Relaxed structures from a DFT study of these cases:
- an O vacancy with added NH near the interface of amorphous SiO2 on amorphous InGaZnO4 (model 2)
- an O vacancy near the interface of amorphous SiO2 on amorphous InGaZnO4 (model 2)

They can include metastable forms and reference structures, such as a clean host or a free molecule. Learned potentials proposed many of the starting structures, and made any amorphous part.

A periodic cell (Ga20HIn20NO149Si35Zn20, charge +4), relaxed in r2SCAN:
246
Lattice="11 0 0 0 11 0 0 0 26.7144" pbc="T T T"
In 8.366 5.79 0.04
In 10.975 9.061 0.053
Zn 9.006 1.181 0.199
O 6.974 1.478 0.187
O 3.522 9.088 0.157
Zn 10.733 3.54 0.528
O 7.226 3.974 0.54
O 6.701 6.912 0.75
Zn 5.832 0.152 0.857
O 6.753 9.482 0.924
O 9.706 10.582 1.022
Ga 2.522 10.54 1.084
Zn 2.647 7.596 1.2
O 9.729 7.872 1.321
Zn 2.362 2.565 1.632
O 3.906 6.269 1.701
O 4.203 0.097 1.779
O 9.583 2.47 1.837
O 1.455 9.188 1.829
O 1.035 4.12 1.934
O 9.051 5.375 2.075
O 1.583 0.882 2.16
Zn 10.692 6.566 2.292
In 8.45 9.242 2.262
Zn 10.539 0.73 2.419
In 7.856 3.458 2.544
In 5.679 6.677 2.567
O 3.425 3.307 3.014
O 1.421 6.835 3.005
In 2.769 5.245 3.145
O 6.579 2.049 3.422
Ga 4.499 10.281 3.422
O 7.39 7.672 3.475
In 10.992 3.553 3.608
O 6.716 5.082 3.633
Ga 1.603 8.595 3.635
O 8.864 10.829 3.574
Ga 8.448 6.037 3.783
O 3.503 8.776 3.813
Zn 4.756 2.374 3.949
O 6.262 10.183 3.867
Zn 1.844 0.814 4.204
O 0.098 1.645 4.309
O 9.14 4.086 4.342
Ga 7.308 0.66 4.403
O 4.365 6.234 4.436
O 3.772 0.634 4.472
O 9.967 6.808 4.457
O 0.844 9.993 4.619
Zn 10.031 0.112 5.147
O 1.441 4.577 5.08
Zn 6.769 8.657 5.141
Ga 5.687 5.13 5.28
Ga 3.66 7.662 5.505
O 4.53 3.616 5.636
O 1.74 7.763 5.614
O 8.518 1.32 5.733
In 0.208 6.262 6.015
Ga 2.685 3.589 6.12
O 6.567 6.658 6.151
O 4.951 8.934 6.176
O 8.151 9.548 6.193
O 6.037 0.919 6.268
In 9.04 3.237 6.258
O 2.31 1.77 6.373
O 7.051 4.131 6.388
Ga 0.972 9.431 6.443
In 4.174 0.026 6.458
O 10.87 10.922 6.944
Zn 5.896 2.711 6.982
O 9.503 5.217 7.097
O 3.905 6.554 7.092
Zn 7.719 0.276 7.247
Ga 7.701 5.716 7.278
O 2.543 9.939 7.271
Ga 0.805 1.407 7.437
O 10.756 8.314 7.489
Zn 5.501 7.594 7.584
Ga 8.944 8.775 7.612
O 10.601 2.806 7.651
O 2.638 4.032 7.915
O 0.916 6.054 8.109
Ga 2.786 5.872 8.341
O 8.103 7.309 8.355
O 7.649 1.845 8.541
Zn 10.911 4.472 8.609
O 4.422 0.407 8.669
Zn 3.27 2.374 8.85
O 5.18 3.03 8.818
O 8.201 9.995 8.887
O 7.043 5.194 9.034
O 1.638 1.316 9.122
In 3.468 9.572 9.06
Ga 0.518 7.739 9.185
O 2.429 7.638 9.441
O 5.166 8.246 9.38
Ga 5.497 4.578 9.744
In 5.972 1.282 9.782
Ga 8.576 6.122 9.816
Ga 8.67 2.633 9.859
O 3.869 5.519 9.972
Zn 9.679 10.577 10.042
O 9.373 4.361 10.132
O 0.299 9.479 10.148
O 10.217 6.98 10.242
O 10.014 1.479 10.337
In 6.935 8.889 10.361
Ga 0.728 2.133 10.473
O 0.994 3.993 10.657
O 3.531 2.802 10.855
Ga 3.78 7.372 10.919
O 7.393 2.247 11.215
O 7.764 7.056 11.21
O 3.283 9.411 11.169
O 5.973 10.693 11.233
Ga 2.717 4.497 11.415
H 3.206 2.175 11.517
O 8.6 9.73 11.584
In 1.445 10.234 11.666
N 5.82 4.686 11.752
Zn 10.535 4.77 11.804
O 1.305 1.283 12.021
O 5.269 7.882 12.105
O 2.769 6.348 12.178
In 9.655 7.987 12.17
O 4.72 4.594 12.359
In 7.497 0.363 12.572
Zn 7.212 3.398 12.804
In 4.576 9.757 12.835
O 10.617 6.311 12.882
In 6.795 6.547 12.998
O 2.364 3.936 13.18
O 0.615 8.924 13.235
Zn 1.293 6.9 13.413
O 10.325 3.573 13.535
O 6.247 1.999 13.591
O 8.13 4.895 13.557
O 2.673 10.373 13.642
O 9.103 0.77 13.7
In 1.01 2.376 13.773
O 8.264 7.762 13.862
O 5.908 10.607 14.143
In 3.548 5.156 14.334
Si 1.345 9.86 14.422
O 5.379 6.276 14.527
Si 9.262 4.25 14.597
O 0.341 0.109 14.723
Si 5.793 1.099 14.862
Si 9.697 0.103 15.023
O 2.253 6.605 15.133
O 4.294 1.49 15.321
O 9.102 9.648 15.348
O 8.349 3.156 15.367
Si 8.302 8.254 15.416
O 1.852 2.615 15.537
O 4.149 8.299 15.687
O 9.967 5.12 15.767
Si 5.425 7.302 15.833
O 1.6 9.044 15.765
O 6.729 8.224 15.855
O 6.826 1.193 16.099
O 4.042 4.009 16.138
Si 2.635 7.859 16.139
Si 3.292 2.452 16.156
O 9.481 1.012 16.329
Si 8.201 1.984 16.481
O 9.046 7.356 16.5
O 5.207 6.269 17.048
Si 9.499 5.938 17.121
Si 4.774 4.765 17.472
O 3.133 1.99 17.658
O 2.601 7.587 17.693
O 6.039 3.887 17.864
O 8.277 5.19 17.866
O 8.214 2.553 17.976
O 10.646 6.219 18.206
O 0.745 0.812 18.407
Si 7.53 3.911 18.527
O 3.684 4.825 18.623
Si 2.003 1.804 18.808
O 1.389 3.225 19.258
Si 2.632 7.956 19.286
O 9.87 9.801 19.265
O 3.06 9.484 19.542
Si 10.858 0.078 19.577
Si 10.906 6.594 19.782
O 1.181 7.575 19.848
O 2.901 1.121 19.965
O 3.705 7.03 20.028
O 7.49 3.915 20.129
Si 3.836 5.436 20.14
O 9.926 1.165 20.358
O 9.714 7.46 20.466
O 0.16 5.186 20.556
O 5.314 5.19 20.647
Si 9.295 9.021 20.621
O 0.974 10.537 20.628
Si 2.572 10.657 20.564
Si 1.279 4.013 20.674
O 2.697 4.727 21.021
O 7.7 9.069 20.972
Si 6.553 4.465 21.348
Si 9.382 0.623 21.799
O 1.001 2.885 21.796
O 7.76 0.564 21.898
O 9.821 10.014 21.851
O 3.169 10.585 22.033
O 7.344 5.549 22.213
Si 7.219 10.04 22.211
O 5.944 3.273 22.25
O 5.626 9.906 22.301
O 10.019 1.557 22.95
Si 4.41 10.662 23.035
Si 0.448 2.29 23.178
O 4.923 1.14 23.418
O 9.594 5.002 23.389
O 8.839 7.436 23.391
Si 8.254 5.92 23.484
Si 5.344 2.673 23.605
O 7.797 9.748 23.717
O 1.365 1.234 24.028
O 3.979 3.407 24.169
O 0.458 3.502 24.244
O 0.911 6.045 24.276
Si 8.844 8.711 24.388
O 3.906 9.971 24.403
Si 10.76 4.923 24.476
O 6.479 2.867 24.767
O 3.177 7.397 24.82
O 7.515 5.669 24.882
O 10.268 9.256 24.857
Si 2.028 6.403 25.388
Si 3.987 8.694 25.368
O 5.561 8.322 25.462
Si 1.187 1.283 25.64
Si 3.458 3.556 25.686
O 8.15 8.197 25.807
O 2.733 4.985 25.906
O 10.201 4.95 26.031
O 10.766 1.841 26.207
O 2.37 2.382 26.243
O 1.495 10.826 26.274
Si 6.348 2.931 26.373
Si 6.718 8.257 26.547
O 1.266 7.163 26.61
O 4.74 3.198 26.674

A periodic cell (Ga20HIn20NO149Si35Zn20, charge +3, net moment 1 μB), relaxed in r2SCAN:
246
Lattice="11 0 0 0 11 0 0 0 26.7144" pbc="T T T"
In 8.35 5.772 0.04
O 3.512 9.083 0.145
In 10.944 9.069 0.066
Zn 9.002 1.196 0.2
O 6.966 1.476 0.194
Zn 10.749 3.547 0.531
O 7.213 3.965 0.556
O 6.69 6.904 0.76
Zn 5.827 0.146 0.857
O 6.736 9.475 0.933
O 9.679 10.598 1.025
Ga 2.513 10.533 1.061
Zn 2.634 7.584 1.188
O 9.716 7.907 1.362
Zn 2.394 2.558 1.644
O 3.908 6.266 1.689
O 4.186 0.106 1.759
O 9.595 2.486 1.845
O 1.446 9.19 1.812
O 1.057 4.105 1.93
O 1.566 0.885 2.124
O 9.04 5.383 2.074
Zn 10.67 6.588 2.317
In 8.432 9.285 2.289
Zn 10.522 0.739 2.42
In 7.862 3.46 2.561
In 5.671 6.673 2.581
O 3.451 3.309 3.027
O 1.424 6.833 2.974
In 2.773 5.243 3.134
Ga 4.501 10.297 3.404
O 6.589 2.068 3.452
O 7.382 7.684 3.478
In 0.008 3.558 3.609
Ga 1.606 8.588 3.616
O 8.857 10.878 3.601
O 6.724 5.087 3.659
Ga 8.44 6.05 3.786
O 3.51 8.782 3.777
O 6.265 10.215 3.846
Zn 4.777 2.403 4.015
Zn 1.845 0.773 4.127
O 0.154 1.667 4.35
O 9.154 4.093 4.339
O 4.376 6.232 4.426
O 9.969 6.81 4.45
O 3.753 0.646 4.455
Ga 7.292 0.691 4.478
O 0.835 9.993 4.58
O 1.45 4.603 5.055
Zn 6.767 8.677 5.126
Zn 10.035 0.156 5.159
Ga 5.691 5.122 5.313
Ga 3.667 7.671 5.479
O 1.748 7.771 5.573
O 4.549 3.628 5.678
O 8.543 1.337 5.804
In 0.198 6.292 6.029
Ga 2.703 3.658 6.107
O 4.966 8.943 6.129
O 6.065 0.967 6.223
O 6.571 6.654 6.166
O 8.129 9.568 6.181
In 9.057 3.272 6.26
In 4.222 0.04 6.424
O 7.048 4.124 6.442
Ga 0.986 9.446 6.405
O 2.438 1.827 6.517
O 10.917 10.947 6.929
O 9.49 5.245 7.112
O 3.912 6.571 7.061
Zn 6.003 2.691 7.208
O 2.568 9.955 7.192
Zn 7.703 0.304 7.323
Ga 7.685 5.723 7.317
Ga 0.833 1.427 7.439
O 10.763 8.322 7.429
O 10.68 2.864 7.571
Zn 5.494 7.621 7.568
Ga 8.956 8.782 7.574
O 2.63 4.112 7.893
O 0.909 6.092 8.095
Ga 2.787 5.941 8.338
O 8.11 7.333 8.376
O 4.458 0.438 8.593
O 7.464 1.901 8.588
Zn 3.276 2.325 8.558
Zn 10.96 4.481 8.608
O 8.287 10.014 8.847
In 3.459 9.623 9
O 1.69 1.376 9.139
O 5.032 3.073 9.054
O 7.035 5.198 9.071
Ga 0.543 7.797 9.166
O 5.186 8.294 9.34
O 2.455 7.68 9.369
Ga 8.626 6.129 9.824
Ga 8.586 2.644 9.866
Ga 5.481 4.674 9.853
O 3.805 5.559 10.002
O 0.427 9.565 10.024
Zn 9.762 10.589 10.009
In 5.763 1.321 10.057
O 9.395 4.361 10.13
O 10.012 1.528 10.154
O 10.253 7.029 10.231
In 7.037 8.85 10.29
Ga 0.718 2.161 10.456
O 1.07 4.021 10.605
Ga 3.817 7.535 10.942
O 3.286 9.467 11.084
O 7.799 7.055 11.209
O 6.248 10.585 11.156
O 7.438 2.232 11.287
Ga 2.607 4.835 11.444
O 4.217 1.19 11.612
O 8.781 9.737 11.565
In 1.464 10.272 11.658
N 5.729 4.737 11.804
Zn 10.519 4.744 11.824
O 1.084 1.281 12.022
O 2.696 6.577 12.137
O 5.282 8.018 12.08
In 9.664 7.965 12.213
H 4.286 1.894 12.27
O 4.547 4.4 12.344
In 7.639 0.351 12.562
In 4.611 10.155 12.598
Zn 7.12 3.475 12.788
O 10.637 6.292 12.884
In 6.688 6.59 12.943
O 2.185 4.091 13.098
O 0.607 8.94 13.222
O 10.274 3.582 13.527
Zn 1.281 6.93 13.482
O 8.081 4.926 13.599
O 2.657 10.399 13.597
O 6.298 2.049 13.661
In 0.967 2.4 13.732
O 9.174 0.8 13.755
O 8.226 7.752 13.848
O 6.004 10.623 14.081
In 3.553 5.062 14.326
Si 1.367 9.855 14.403
O 5.321 6.275 14.514
Si 9.219 4.264 14.599
O 0.378 0.092 14.792
Si 5.882 1.075 14.869
Si 9.736 0.087 15.067
O 2.28 6.541 15.152
O 4.364 1.398 15.35
O 9.091 9.639 15.342
O 2 2.691 15.38
O 8.378 3.153 15.424
Si 8.278 8.247 15.397
O 1.611 8.992 15.722
O 9.963 5.131 15.759
Si 5.414 7.28 15.83
O 4.144 8.276 15.789
O 6.712 8.21 15.852
O 6.883 1.153 16.138
Si 3.364 2.404 16.114
O 4.137 3.946 16.125
Si 2.629 7.811 16.148
O 9.521 0.988 16.381
Si 8.243 1.967 16.517
O 9.025 7.357 16.494
O 5.265 6.221 17.043
Si 9.497 5.945 17.111
Si 4.829 4.724 17.462
O 3.072 1.942 17.595
O 2.519 7.546 17.704
O 6.076 3.845 17.902
O 8.3 5.179 17.886
O 8.26 2.536 18.017
O 10.645 6.239 18.199
O 0.72 0.772 18.394
Si 7.57 3.895 18.553
O 3.708 4.778 18.59
Si 1.98 1.766 18.771
O 1.371 3.188 19.229
Si 2.611 7.918 19.288
O 9.86 9.765 19.274
O 3.049 9.444 19.548
Si 10.843 0.046 19.573
Si 10.895 6.573 19.784
O 2.896 1.088 19.919
O 1.176 7.542 19.9
O 3.705 6.989 19.996
Si 3.839 5.394 20.105
O 7.522 3.918 20.158
O 9.914 1.137 20.352
O 0.142 5.147 20.53
O 9.702 7.43 20.479
Si 2.566 10.636 20.548
Si 1.267 3.98 20.643
O 5.309 5.152 20.638
Si 9.286 8.992 20.634
O 0.968 10.521 20.624
O 2.689 4.692 20.979
O 7.693 9.044 20.986
Si 6.557 4.459 21.358
Si 9.374 0.603 21.796
O 0.996 2.856 21.772
O 7.753 0.545 21.894
O 9.816 9.995 21.856
O 3.168 10.594 22.017
O 7.314 5.56 22.233
Si 7.213 10.023 22.22
O 5.954 3.26 22.258
O 5.618 9.898 22.295
O 10.012 1.546 22.939
Si 4.403 10.656 23.027
Si 0.44 2.282 23.164
O 4.917 1.133 23.418
O 9.573 4.997 23.385
O 8.832 7.432 23.403
Si 8.233 5.92 23.505
Si 5.345 2.665 23.609
O 7.785 9.742 23.726
O 1.358 1.234 24.019
O 3.978 3.403 24.165
O 0.452 3.504 24.215
O 0.899 6.041 24.264
Si 8.836 8.706 24.399
O 3.897 9.956 24.388
Si 10.744 4.919 24.463
O 6.472 2.854 24.776
O 3.172 7.388 24.81
O 7.499 5.661 24.897
O 10.254 9.262 24.867
Si 2.013 6.401 25.377
Si 3.983 8.684 25.361
O 5.557 8.316 25.467
Si 1.177 1.285 25.633
Si 3.449 3.555 25.68
O 8.145 8.196 25.822
O 2.72 4.981 25.892
O 10.197 4.939 26.023
O 10.759 1.851 26.195
O 2.365 2.379 26.233
O 1.484 10.825 26.257
Si 6.338 2.928 26.383
O 1.253 7.162 26.597
Si 6.712 8.247 26.558
O 4.728 3.2 26.673

A periodic cell (Ga20HIn20NO149Si35Zn20), relaxed in r2SCAN:
246
Lattice="11 0 0 0 11 0 0 0 26.7144" pbc="T T T"
In 8.406 5.794 0.092
O 3.518 9.047 0.146
In 10.982 9.039 0.056
Zn 9.027 1.169 0.236
O 6.989 1.46 0.157
O 7.247 3.962 0.544
Zn 10.731 3.522 0.616
O 6.705 6.912 0.73
O 6.793 9.49 0.897
Zn 5.893 0.179 0.97
O 9.738 10.553 0.996
Ga 2.539 10.514 1.093
Zn 2.652 7.558 1.23
O 9.717 7.816 1.28
Zn 2.364 2.543 1.723
O 3.949 6.234 1.673
O 4.223 0.052 1.777
O 9.543 2.416 1.794
O 1.429 9.176 1.802
O 1.026 4.063 2.019
O 1.62 0.846 2.144
O 9.079 5.332 2.09
In 8.48 9.244 2.266
Zn 10.559 0.731 2.448
Zn 10.691 6.578 2.357
In 7.892 3.443 2.591
In 5.712 6.66 2.572
O 1.481 6.835 2.927
O 3.537 3.324 2.967
In 2.821 5.237 3.169
O 6.595 2.016 3.375
O 7.459 7.651 3.434
Ga 4.56 10.262 3.442
O 8.926 10.837 3.548
O 6.742 5.078 3.63
Ga 1.618 8.588 3.628
O 3.526 8.755 3.685
In 0.043 3.606 3.792
Ga 8.483 5.99 3.831
O 6.359 10.207 3.751
Zn 4.811 2.401 4.032
Zn 1.912 0.809 4.231
O 0.172 1.636 4.255
Ga 7.353 0.689 4.448
O 9.134 4.075 4.401
O 4.42 6.254 4.395
O 10.057 6.766 4.397
O 3.845 0.625 4.468
O 0.909 10.01 4.607
O 1.53 4.638 5.067
Zn 6.884 8.696 5.091
Zn 10.07 0.112 5.153
Ga 5.715 5.159 5.315
Ga 3.704 7.71 5.431
O 1.781 7.776 5.536
O 4.548 3.656 5.624
O 8.629 1.38 5.671
O 5.007 9.018 5.938
Ga 2.74 3.628 6.127
In 0.197 6.342 6.118
O 6.644 6.769 6.077
O 8.282 9.593 6.102
O 6.158 0.982 6.216
O 2.401 1.8 6.315
O 7.019 4.249 6.383
In 4.292 0.054 6.474
In 9.032 3.288 6.456
Ga 1.07 9.461 6.453
O 10.971 10.957 6.918
O 9.508 5.341 7.036
O 3.998 6.654 7
Zn 6.113 2.731 7.212
Zn 7.852 0.416 7.295
Ga 7.737 5.849 7.272
O 2.668 9.892 7.257
Ga 0.89 1.451 7.389
O 10.911 3.008 7.399
O 10.827 8.324 7.433
Zn 5.575 7.766 7.454
Ga 9.01 8.859 7.591
O 2.694 4.122 7.92
O 1.08 6.144 8.118
O 7.985 2.292 8.17
Ga 2.973 6.03 8.357
O 8.179 7.418 8.378
O 4.441 0.588 8.546
Zn 0.626 4.301 8.669
Zn 3.344 2.431 8.782
O 8.313 10.142 8.791
O 5.281 3.087 8.963
O 7.149 5.264 8.976
O 5.383 8.723 9.027
O 1.686 1.422 9.066
Ga 0.601 7.781 9.217
In 3.511 9.693 9.162
O 2.536 7.737 9.547
Ga 8.629 2.672 9.848
O 4.124 5.736 9.805
Ga 8.699 6.077 9.819
Ga 5.683 4.686 9.868
O 0.422 9.531 10.038
Zn 9.752 10.534 10.059
In 5.542 1.275 10.192
O 9.974 1.45 10.162
O 10.301 6.99 10.238
In 6.983 8.829 10.311
O 9.223 4.343 10.402
Ga 0.671 2.049 10.468
O 0.947 3.856 10.559
O 3.745 2.356 10.951
O 3.409 10.572 11.03
O 7.365 1.997 11.076
O 7.822 7.014 11.182
Ga 3.653 7.066 11.15
O 6.037 10.545 11.274
H 3.165 1.702 11.39
O 8.667 9.647 11.539
In 1.504 10.081 11.721
N 5.665 4.539 11.768
Zn 10.652 4.702 11.793
O 5.276 7.849 11.839
Ga 3.826 4.005 11.918
O 1.134 1.192 12.021
O 3.007 5.691 12.306
In 9.594 7.865 12.259
O 2.676 8.266 12.277
In 7.524 0.261 12.52
Zn 6.955 3.335 12.611
In 4.375 9.65 12.712
In 6.597 6.284 12.757
O 10.776 6.279 12.86
Zn 1.433 7.072 13.176
O 0.308 9.072 13.315
O 2.995 3.368 13.449
O 6.2 1.819 13.504
O 8.099 4.667 13.52
O 10.441 3.483 13.576
O 8.973 0.687 13.81
In 1.116 2.215 13.785
O 8.087 7.517 13.824
O 2.462 10.511 13.766
O 5.65 10.465 14.141
In 3.386 5.163 14.4
Si 9.241 4.073 14.539
O 5.248 6.261 14.461
Si 1.157 9.899 14.475
Si 5.642 0.974 14.769
O 0.187 0.123 14.95
O 2.101 6.581 15.144
Si 9.549 10.966 15.103
O 4.186 1.475 15.284
Si 8.164 8.089 15.336
O 9.016 9.453 15.257
O 8.415 2.981 15.423
O 1.712 2.605 15.649
O 9.893 5.017 15.722
O 4.03 8.27 15.671
Si 5.312 7.276 15.751
O 6.614 8.191 15.836
O 1.462 9.014 15.788
O 6.637 1.142 16.05
Si 3.215 2.437 16.123
Si 2.514 7.842 16.103
O 3.95 3.994 16.187
O 9.2 0.715 16.486
Si 8.039 1.833 16.485
O 8.866 7.217 16.486
O 5.12 6.255 17.004
Si 9.437 5.828 17.053
Si 4.703 4.765 17.46
O 3.134 1.956 17.648
O 2.538 7.559 17.675
O 5.967 3.905 17.884
O 8.304 5.042 17.906
O 8.014 2.406 17.997
O 10.59 6.194 18.138
O 0.734 0.794 18.401
Si 7.456 3.82 18.523
O 3.658 4.831 18.664
Si 2.003 1.784 18.776
O 1.385 3.2 19.249
Si 2.576 7.932 19.249
O 9.868 9.779 19.253
O 3.004 9.463 19.518
Si 10.845 0.063 19.559
Si 10.853 6.557 19.706
O 1.125 7.544 19.82
O 2.886 1.103 19.956
O 3.648 7.037 20.042
O 7.404 3.865 20.135
Si 3.803 5.444 20.165
O 9.909 1.142 20.347
O 9.669 7.426 20.415
O 0.118 5.154 20.497
Si 2.553 10.639 20.546
Si 9.279 8.992 20.594
O 0.955 10.537 20.633
Si 1.249 3.996 20.654
O 5.266 5.22 20.735
O 2.65 4.731 21.035
O 7.686 9.057 20.953
Si 6.512 4.436 21.369
Si 9.384 0.593 21.79
O 0.971 2.866 21.778
O 9.812 9.98 21.828
O 7.761 0.545 21.889
O 3.181 10.558 22.003
O 5.892 3.229 22.247
Si 7.226 10.019 22.211
O 7.345 5.47 22.256
O 5.633 9.889 22.303
O 10.031 1.516 22.942
Si 4.402 10.63 23.034
Si 0.455 2.265 23.179
O 4.908 1.106 23.433
O 9.621 4.99 23.401
O 8.814 7.41 23.36
Si 8.262 5.884 23.519
Si 5.33 2.643 23.625
O 7.827 9.733 23.699
O 1.379 1.219 24.024
O 3.97 3.38 24.18
O 0.472 3.482 24.227
O 0.94 6.01 24.274
Si 8.864 8.675 24.373
O 3.88 9.916 24.374
Si 10.778 4.898 24.499
O 6.481 2.852 24.759
O 3.216 7.351 24.801
O 10.3 9.188 24.829
O 7.562 5.645 24.926
Si 2.052 6.379 25.39
O 5.58 8.331 25.446
Si 3.996 8.661 25.372
Si 1.208 1.273 25.652
Si 3.469 3.531 25.711
O 8.157 8.195 25.782
O 2.75 4.963 25.91
O 10.236 4.913 26.049
O 10.792 1.84 26.2
O 2.39 2.364 26.244
O 1.532 10.81 26.254
Si 6.377 2.924 26.38
Si 6.736 8.26 26.54
O 1.293 7.155 26.587
O 4.767 3.188 26.667

A periodic cell (Ga20HIn20NO149Si35Zn20), relaxed in r2SCAN:
246
Lattice="11 0 0 0 11 0 0 0 26.7144" pbc="T T T"
In 8.396 5.786 0.109
O 3.507 9.05 0.138
In 10.985 9.019 0.078
Zn 9.025 1.15 0.242
O 6.986 1.449 0.155
O 7.238 3.949 0.548
Zn 10.722 3.507 0.617
O 6.696 6.906 0.756
O 6.782 9.48 0.919
Zn 5.891 0.177 0.98
O 9.736 10.534 1.009
Ga 2.536 10.51 1.106
Zn 2.658 7.557 1.24
O 9.712 7.795 1.303
Zn 2.348 2.533 1.732
O 3.941 6.229 1.708
O 4.226 0.032 1.794
O 9.535 2.405 1.804
O 1.44 9.162 1.821
O 1.011 4.056 2.025
O 9.061 5.316 2.119
O 1.622 0.832 2.17
In 8.469 9.219 2.278
Zn 10.678 6.559 2.388
Zn 10.557 0.709 2.455
In 7.874 3.422 2.59
In 5.702 6.643 2.608
O 3.516 3.307 2.987
O 1.465 6.824 2.954
In 2.803 5.224 3.187
O 6.593 1.977 3.369
O 7.449 7.619 3.467
Ga 4.554 10.233 3.455
Ga 1.634 8.573 3.649
O 8.917 10.803 3.555
O 6.725 5.046 3.663
O 3.535 8.722 3.716
In 0.016 3.581 3.785
O 6.349 10.167 3.787
Ga 8.466 5.961 3.863
Zn 4.807 2.366 4.024
O 0.133 1.611 4.246
Zn 1.902 0.81 4.279
O 9.113 4.053 4.425
O 4.402 6.217 4.448
O 10.039 6.726 4.447
O 3.854 0.595 4.492
Ga 7.347 0.652 4.451
O 0.913 9.987 4.631
O 1.502 4.621 5.062
Zn 6.877 8.65 5.127
Zn 10.065 0.069 5.16
Ga 5.707 5.115 5.351
Ga 3.7 7.661 5.494
O 4.553 3.603 5.612
O 1.789 7.75 5.572
O 8.619 1.333 5.676
O 5.012 8.959 5.975
Ga 2.729 3.579 6.076
In 0.208 6.324 6.143
O 6.631 6.708 6.14
O 8.293 9.547 6.107
O 6.165 0.959 6.246
O 2.306 1.771 6.238
In 8.994 3.241 6.44
In 4.325 0 6.485
O 7.002 4.21 6.456
Ga 1.078 9.463 6.478
O 10.96 10.947 6.935
O 3.98 6.625 7.105
O 9.509 5.294 7.151
Zn 7.845 0.38 7.304
Zn 6.095 2.69 7.308
O 2.682 9.881 7.272
Ga 0.848 1.476 7.392
Ga 7.688 5.776 7.376
O 10.851 8.3 7.449
O 10.836 3.003 7.453
Zn 5.57 7.731 7.514
Ga 9.028 8.827 7.595
O 2.747 4.031 7.847
O 7.977 2.271 8.174
O 1.055 6.09 8.187
Ga 2.926 5.841 8.362
O 8.181 7.388 8.373
O 4.436 0.634 8.543
Zn 3.347 2.398 8.738
Zn 10.995 4.501 8.706
O 8.356 10.128 8.786
O 5.418 8.802 9.018
O 1.649 1.43 9.057
O 5.317 3.103 9.067
O 7.081 5.292 9.145
Ga 0.651 7.812 9.244
In 3.52 9.729 9.185
O 2.584 7.763 9.58
Ga 8.593 2.721 9.835
Ga 8.689 6.191 9.848
O 3.839 5.458 9.971
O 0.496 9.589 10
Zn 9.818 10.58 10.012
Ga 5.612 4.653 10.108
O 9.955 1.526 10.187
O 9.468 4.404 10.158
In 5.447 1.331 10.301
O 10.323 7.063 10.254
In 6.983 8.94 10.348
Ga 0.673 2.081 10.455
O 1.086 3.904 10.716
O 3.619 2.451 10.886
O 3.466 10.658 11.04
O 7.347 2.161 11.102
Ga 3.591 7.164 11.168
O 7.871 7.151 11.203
O 6.098 10.648 11.332
H 3.109 1.785 11.387
Ga 2.86 4.174 11.448
O 8.72 9.762 11.513
In 1.532 10.146 11.727
O 5.245 7.916 11.775
Zn 10.627 4.75 11.917
O 1.079 1.212 12.007
N 5.56 4.725 11.989
O 2.786 5.866 12.264
In 9.634 7.992 12.297
O 2.673 8.383 12.342
In 7.67 0.425 12.466
Zn 6.774 3.441 12.735
In 6.658 6.387 12.764
In 4.376 9.703 12.755
O 10.756 6.367 12.895
O 2.731 3.482 13.204
Zn 1.461 7.067 13.284
O 0.27 9.193 13.277
O 6.284 1.783 13.522
O 8.129 4.721 13.525
O 10.408 3.488 13.562
O 9.079 0.698 13.841
In 1.094 2.214 13.798
O 8.102 7.635 13.832
O 2.438 10.609 13.788
In 3.705 5.092 14.073
O 5.587 10.459 14.222
O 5.349 6.373 14.469
Si 1.161 9.917 14.476
Si 9.224 4.079 14.553
Si 5.646 0.975 14.784
O 2.344 6.481 15.048
O 0.231 0.111 15.082
O 4.2 1.59 15.202
Si 9.593 10.989 15.167
O 9.06 9.484 15.341
O 8.361 2.992 15.409
Si 8.193 8.134 15.371
O 1.728 2.64 15.633
O 4.072 8.332 15.712
O 1.467 8.87 15.659
O 9.91 4.972 15.752
Si 5.354 7.345 15.787
O 6.662 8.25 15.909
Si 2.575 7.759 16.03
O 6.617 1.146 16.083
Si 3.232 2.51 16.096
O 3.991 4.046 16.101
O 9.198 0.765 16.52
Si 8.016 1.856 16.5
O 8.908 7.2 16.459
O 5.158 6.294 17.011
Si 9.451 5.818 17.061
Si 4.708 4.798 17.405
O 3.168 2.011 17.618
O 2.512 7.513 17.616
O 5.964 3.931 17.858
O 8.298 5.07 17.919
O 8.004 2.437 18.006
O 10.603 6.18 18.144
O 0.768 0.802 18.376
Si 7.439 3.849 18.522
O 3.662 4.834 18.614
Si 2.04 1.794 18.746
Si 2.584 7.919 19.178
O 9.897 9.786 19.242
O 1.405 3.191 19.253
O 3.005 9.456 19.438
Si 10.878 0.073 19.537
Si 10.876 6.552 19.705
O 1.15 7.536 19.798
O 2.933 1.089 19.905
O 3.672 7.046 19.975
O 7.393 3.876 20.136
Si 3.816 5.453 20.113
O 9.942 1.149 20.333
O 9.702 7.433 20.419
O 0.134 5.151 20.503
Si 2.588 10.624 20.49
Si 1.274 3.999 20.649
Si 9.315 9 20.586
O 0.99 10.546 20.608
O 5.27 5.235 20.71
O 2.672 4.748 21.002
O 7.723 9.061 20.955
Si 6.497 4.443 21.366
Si 9.417 0.599 21.775
O 1.017 2.881 21.793
O 9.849 9.989 21.82
O 7.794 0.547 21.886
O 3.226 10.522 21.945
O 5.864 3.239 22.244
Si 7.264 10.022 22.213
O 7.327 5.464 22.274
O 5.672 9.884 22.312
O 10.058 1.525 22.928
Si 4.417 10.613 23.008
Si 0.478 2.272 23.18
O 4.895 1.099 23.413
O 9.605 4.977 23.419
O 8.804 7.397 23.381
Si 8.247 5.873 23.536
Si 5.313 2.635 23.617
O 7.862 9.74 23.704
O 1.391 1.22 24.035
O 3.954 3.363 24.188
O 0.472 3.48 24.241
O 0.926 6.007 24.293
O 3.88 9.897 24.345
Si 8.866 8.663 24.391
Si 10.768 4.89 24.511
O 6.466 2.839 24.755
O 3.208 7.342 24.809
O 7.548 5.638 24.945
O 10.308 9.155 24.853
Si 2.047 6.372 25.401
Si 3.989 8.658 25.366
O 5.572 8.326 25.46
Si 1.204 1.266 25.66
Si 3.462 3.521 25.72
O 8.147 8.194 25.801
O 2.749 4.956 25.922
O 10.225 4.906 26.063
O 10.784 1.828 26.205
O 2.38 2.36 26.262
O 1.526 10.807 26.27
Si 6.37 2.912 26.375
O 1.296 7.143 26.608
Si 6.725 8.251 26.558
O 4.762 3.176 26.673
